Computed properties of Mg2Sc2S3Te2 (P-3m1)

Mg2Sc2S3Te2 was derived from Mg2Al2S3Te2 (P-3m1; itself a constructed crystal) by replacing Al by Sc.

Method
HSE06+D3: hybrid DFT (VASP), gave the structure
r2SCAN+D3(BJ): meta-GGA DFT (VASP), relaxed for itself
rSCAN: meta-GGA DFT (GPAW), at the HSE06+D3 geometry

Computing times, on virtual CPUs of a shared Intel Xeon server
Method | k-points | One run
HSE06+D3 (VASP) | 4×4×1 | not given
r2SCAN+D3(BJ) (VASP) | 8×8×2 | not given
rSCAN (GPAW) | 8×8×2 | 16 min on 2 CPUs
HSE12 (VASP) | 4×4×1 | not given
One run is the wall time to compute the 9-atom cell from scratch, at fixed geometry with those k-points, plus any analysis of its bands, orbitals and charges, which differs between methods. Semilocal runs correct the energies, forces and stresses of HSE06+D3 (VASP) for a coarse k-mesh, and a single run's time leaves them out.

A machine-learned potential finds that this structure, once disturbed, distorts and gains at least 216 meV per atom. Spin-orbit coupling is left out of the properties listed below, though the crystal holds Te. The formation energy's elemental references include the S8 molecule. HSE06+D3 (VASP): In tests on layered crystals, this functional mostly had a layer's own lattice within 1%, but put the layers 2 to 3% too far apart. The HSE06+D3 k-mesh is coarse, which can put its gap about 0.05 eV off.

Structure
The crystal is trigonal (P-3m1). Its primitive cell in extended XYZ format, in Å:
9
Lattice="4.0126 0 0 -2.0063 3.475 0 0 0 16.8389" pbc="T T T"
Mg 0 2.317 1.434
Mg 2.006 1.158 15.404
Sc 0 2.317 11.796
Sc 2.006 1.158 5.043
S 0 0 0
S 0 2.317 14.143
S 2.006 1.158 2.695
Te 0 2.317 6.569
Te 2.006 1.158 10.27

Properties
Band gap (eV): HSE06+D3 gives 2.43, r2SCAN+D3(BJ) gives 1.86, rSCAN gives 1.91
Formation energy (eV/atom): r2SCAN+D3(BJ) gives −1.442
Volume per atom (Å³): HSE06+D3 gives 26.09, r2SCAN+D3(BJ) gives 25.75
Harmonic-mean electron mass (m_e): r2SCAN+D3(BJ) gives 2.127, rSCAN gives 2.417

In HSE06+D3 the gap is indirect; the valence edge is mainly Te p, S p and Sc d; the conduction edge is mainly Sc d. BEEF-vdW in the program VASP disagrees on the harmonic-mean electron mass, giving 4.312 m_e.

Stability
At 0 K, rev-vdW-DF2 in the program VASP finds it unstable, with imaginary vibration at the zone centre (down to 36i cm⁻¹).